Relaxed surfaces of IrPr3Te4 (Cc)

Miller indices refer to the conventional cell with roughly a = 9.7 Å, b = 13.8 Å, c = 8.4 Å, beta = 125.0°. A slab's termination, or an adsorbate's site, needn't be the most stable one. Unless it was free, the lattice is the bulk crystal's, which may come from another functional.

A (021) slab (6 Ir, 18 Pr and 24 Te atoms), relaxed in r2SCAN+rVV10 with the first 19 atoms held:
48
Lattice="9.6762 0 0 0.0225 9.731 0 0 0 30.1787" pbc="T T F"
Pr 2.436 4.918 12.229
Te 5.602 4.192 12.645
Te 8.974 5.642 12.668
Pr 6.047 7.351 13.377
Pr 8.454 2.409 13.454
Te 5.471 0.877 14.217
Te 8.912 8.949 14.219
Ir 7.289 4.908 14.635
Pr 2.37 0.062 14.678
Te 1.644 3.259 15.048
Te 3.194 6.551 15.164
Pr 4.8 3.721 15.89
Pr 0.028 6.138 15.892
Ir 4.882 8.543 15.87
Te 6.566 6.58 16.614
Te 7.901 3.264 16.708
Pr 7.274 0.075 17.095
Te 4.136 0.799 17.533
Te 0.786 9.08 17.511
Te 2.345 9.501 7.317
Pr 1.359 2.511 8.677
Pr 3.512 7.15 8.894
Te 4.196 3.956 9.178
Te 0.572 5.76 9.234
Ir 2.376 0.028 9.875
Te 8.068 1.73 10.036
Pr 7.219 4.925 10.048
Te 6.436 8.065 10.019
Pr 4.829 1.196 10.984
Ir 0.029 3.663 11.029
Pr 9.62 8.626 10.984
Te 1.74 1.739 11.832
Te 3.042 8.073 11.894
Pr 1.241 2.47 18.243
Pr 3.711 7.265 18.41
Te 0.721 5.794 18.948
Te 4.249 4.072 19.296
Ir 2.477 0.034 19.509
Pr 7.351 5.016 19.543
Te 6.54 8.139 19.847
Te 7.941 1.757 20.111
Ir 0.19 3.711 20.452
Pr 4.814 1.027 20.719
Pr 9.651 8.628 20.752
Te 1.643 1.718 21.578
Te 3.094 8.084 21.583
Pr 2.231 5.032 21.721
Te 8.884 5.757 22.326

A (010) slab (4 Ir, 12 Pr and 16 Te atoms), relaxed in r2SCAN+rVV10:
32
Lattice="8.4119 0 0 -2.8725 7.9337 0 0 0 29.207" pbc="T T F"
Te 4.67 4.448 7.728
Pr -0.904 3.712 8.852
Te 0.571 6.671 8.853
Pr 3.654 1.927 9.46
Te 0.373 0.654 9.876
Pr 3.562 6.317 10.216
Ir 6.391 1.513 10.556
Te 1.524 3.954 11.077
Te 5.671 3.983 11.383
Pr -0.722 6.495 11.943
Ir 2.068 1.492 11.993
Te 4.58 0.552 12.275
Pr -0.67 2.034 12.996
Te 4.58 6.634 13.478
Pr 3.493 3.513 13.757
Te 0.52 4.797 14.545
Te 1.956 0.83 14.662
Pr 2.056 7.48 15.45
Te 6.017 2.667 15.729
Pr -2.106 6.001 16.211
Te 3.144 4.518 16.932
Ir 0.631 5.459 17.214
Pr 0.714 2.528 17.264
Te 7.108 0.016 17.824
Te 0.088 7.921 18.13
Ir 4.954 5.48 18.651
Pr 4.998 2.35 18.991
Te -1.063 4.62 19.331
Pr 2.218 5.894 19.747
Te 2.007 2.704 20.354
Pr -2.34 7.679 20.355
Te 6.107 0.481 21.479

A (021) slab (6 Ir, 18 Pr and 24 Te atoms), relaxed in r2SCAN+rVV10 with the first 16 atoms held:
48
Lattice="9.6762 0 0 0.0225 9.731 0 0 0 29.4469" pbc="T T F"
Pr 1.186 2.462 12.645
Pr 3.616 7.251 12.722
Te 4.052 4.06 13.488
Te 0.633 5.72 13.485
Ir 2.429 0.019 13.903
Pr 7.208 4.905 13.946
Te 6.482 8.101 14.316
Te 8.009 1.662 14.432
Ir 0.021 3.655 15.138
Pr 4.844 1.249 15.16
Pr 9.638 8.564 15.159
Te 1.705 1.691 15.882
Te 3.063 8.106 15.976
Pr 2.436 4.918 16.363
Te 5.602 4.192 16.779
Te 8.974 5.642 16.801
Pr 6.216 7.266 8.024
Pr 8.253 2.384 8.224
Te 5.354 0.883 8.473
Te 9.007 8.805 8.451
Te 1.549 3.182 9.233
Ir 7.178 4.827 9.164
Pr 2.327 0.037 9.341
Te 3.226 6.587 9.304
Pr 4.779 3.72 10.184
Pr 9.616 6.001 10.211
Ir 4.871 8.534 10.282
Te 6.553 6.595 11.137
Te 7.866 3.119 11.22
Pr 7.289 9.713 11.574
Te 0.748 8.989 11.947
Te 4.121 0.786 11.951
Pr 6.06 7.375 17.531
Pr 8.51 2.432 17.641
Te 8.936 8.947 18.235
Te 5.299 0.883 18.343
Ir 7.285 4.967 18.774
Te 1.704 3.331 19.162
Te 3.23 6.569 19.22
Pr 2.197 0.103 19.427
Pr 4.861 3.7 20.034
Ir 4.846 8.559 19.965
Pr 9.687 6.101 20.069
Te 7.976 3.237 20.793
Te 6.504 6.606 20.844
Pr 7.477 0.076 20.921
Te 4.447 0.786 21.728
Te 0.593 8.701 21.886

A (110) slab (8 Ir, 24 Pr and 32 Te atoms), relaxed in r2SCAN+rVV10 with the first 22 atoms held:
64
Lattice="8.4119 0 0 -2.8725 15.8566 0 0 0 29.2985" pbc="T T F"
Te 0.397 7.259 12.347
Te 3.167 15.187 12.347
Te 7.391 3.207 12.372
Te 1.749 11.135 12.372
Pr 0.714 0.479 13.224
Pr 3.484 8.407 13.224
Te 4.753 5.396 13.391
Te -0.889 13.324 13.391
Pr 4.92 1.981 14.092
Pr -0.722 9.91 14.092
Te 1.833 3.314 14.649
Te 4.603 11.243 14.649
Pr -0.654 5.465 14.909
Pr 2.116 13.394 14.909
Te 2.926 0.047 15.826
Te 1.49 7.871 15.765
Te 5.696 7.976 15.826
Te 4.26 15.799 15.765
Pr 3.494 5.419 16.591
Pr -2.148 13.347 16.591
Te 6.19 3.34 16.785
Te 0.547 11.268 16.785
Te 1.692 15.398 7.777
Pr 2.275 1.594 8.323
Pr 4.9 9.751 8.305
Te -0.076 3.878 8.775
Te 4.279 3.939 8.85
Te -1.281 11.818 8.824
Te 2.716 11.816 8.817
Pr 6.223 1.466 9.723
Te 3.355 7.375 9.672
Pr 0.675 9.437 9.838
Te -2.365 15.288 9.809
Pr 0.635 13.937 10.422
Pr 6.272 5.775 10.56
Ir 0.702 2.043 10.737
Ir 3.466 9.935 10.71
Pr 2.062 4.57 11.256
Te 5.98 9.255 11.32
Pr 4.856 12.502 11.336
Te 3.177 1.348 11.407
Ir 4.839 3.449 11.519
Ir -0.788 11.334 11.513
Ir 6.311 5.926 17.493
Pr 3.602 9.972 17.547
Ir 0.625 13.848 17.534
Pr 0.817 1.943 17.559
Te 3.17 13.224 18.074
Pr -0.687 8.6 18.238
Te 0.386 5.401 18.331
Ir 2.217 7.476 18.399
Ir 4.835 15.335 18.382
Pr 4.833 0.457 18.63
Te 4.812 7.215 19.308
Te -1.027 15.092 19.264
Te 6.009 11.205 19.428
Te 3.203 3.253 19.534
Pr 6.143 4.168 19.771
Pr 0.616 12.308 19.948
Te 7.527 1.409 20.332
Te 1.592 9.194 20.473
Pr 2.294 6.096 20.741
Pr 4.765 13.933 20.78
Te 1.893 14.552 21.685

A (100) slab (6 Ir, 18 Pr and 24 Te atoms), relaxed in r2SCAN+rVV10 with the first 20 atoms held:
48
Lattice="8.4119 0 0 0 13.7291 0 0 0 27.2478" pbc="T T F"
Te 6.19 3.391 11.534
Te 1.984 10.338 11.534
Te 0.415 5.797 11.747
Te 4.621 7.932 11.747
Te 2.926 0.061 12.351
Te 7.132 13.669 12.351
Pr 0.783 2.571 12.814
Pr 4.989 11.158 12.814
Te 3.269 4.564 13.665
Te 7.475 9.165 13.665
Pr 6.356 5.997 13.849
Pr 2.15 7.732 13.849
Pr 4.931 1.77 14.293
Pr 0.725 11.959 14.293
Ir 7.733 0.845 14.829
Ir 3.527 12.885 14.829
Te 7.626 3.473 15.501
Te 3.42 10.256 15.501
Te 1.852 1.068 15.714
Te 6.058 12.661 15.714
Te 7.081 1.42 7.899
Te 2.876 12.309 7.899
Te 5.649 6.675 8.308
Te 1.443 7.054 8.308
Pr 7.881 4.363 8.978
Pr 3.675 9.366 8.978
Pr 4.79 0.498 9.686
Te 2.044 2.4 9.676
Te 6.249 11.329 9.676
Pr 0.584 13.231 9.686
Pr 3.484 5.211 10.235
Pr 7.69 8.518 10.235
Ir 6.298 6.056 10.929
Ir 2.092 7.673 10.929
Te 4.33 6.529 16.429
Te 0.124 7.2 16.429
Pr 2.213 4.079 16.87
Pr 6.419 9.65 16.87
Pr 7.747 0.982 17.741
Pr 3.541 12.747 17.741
Te 4.748 2.182 17.916
Te 0.543 11.547 17.916
Pr 6.578 5.052 18.11
Pr 2.373 8.678 18.11
Ir 0.817 5.79 18.471
Ir 5.023 7.939 18.471
Te 0.554 3.382 19.627
Te 4.76 10.347 19.627

A (13-1) slab (6 Ir, 18 Pr and 24 Te atoms), relaxed in r2SCAN+rVV10 with the first 20 atoms held:
48
Lattice="8.4377 0 0 0.0767 13.7069 0 0 0 27.3932" pbc="T T F"
Te 2.438 5.771 11.616
Te 6.665 7.894 11.691
Te 1.003 10.269 11.741
Te 5.233 3.402 11.823
Ir 4.972 5.983 12.539
Pr 7.801 5.163 13.04
Pr 3.575 8.631 13.002
Ir 3.54 1.714 13.057
Pr 6.369 0.871 13.518
Pr 2.159 12.835 13.484
Te 1.006 2.409 13.701
Te 5.222 11.403 13.7
Pr 7.794 9.494 14.492
Pr 3.514 4.324 14.568
Te 1.348 6.974 14.908
Te 5.567 7.015 14.979
Te 8.089 12.632 15.577
Te 3.802 1.048 15.652
Te 6.577 3.423 15.702
Te 2.446 10.262 15.784
Te 7.857 10.323 7.532
Te 3.847 3.53 7.849
Ir 7.699 12.67 8.764
Pr 6.182 1.948 9.174
Ir 6.632 8.667 9.214
Pr 1.833 11.86 9.264
Te 3.804 9.194 9.363
Te 7.987 4.622 9.532
Pr 5.009 6.072 9.569
Pr 0.779 7.806 9.551
Pr 2.198 2.8 10.487
Pr 6.386 11.113 10.624
Te 4.039 0.07 10.773
Te 8.368 0.401 10.842
Ir 2.206 12.87 16.4
Pr 0.71 1.662 17.023
Ir 0.617 8.577 16.976
Pr 5.109 12.152 17.031
Pr 7.78 6.104 17.453
Pr 3.545 7.465 17.568
Te 6.516 9.353 17.642
Te 2.156 4.434 17.673
Pr 4.815 2.611 18.321
Pr 0.586 11.307 18.448
Te 6.943 0.34 18.96
Te 2.865 13.672 18.974
Te 5.484 5.457 19.418
Te 1.524 8.545 19.582
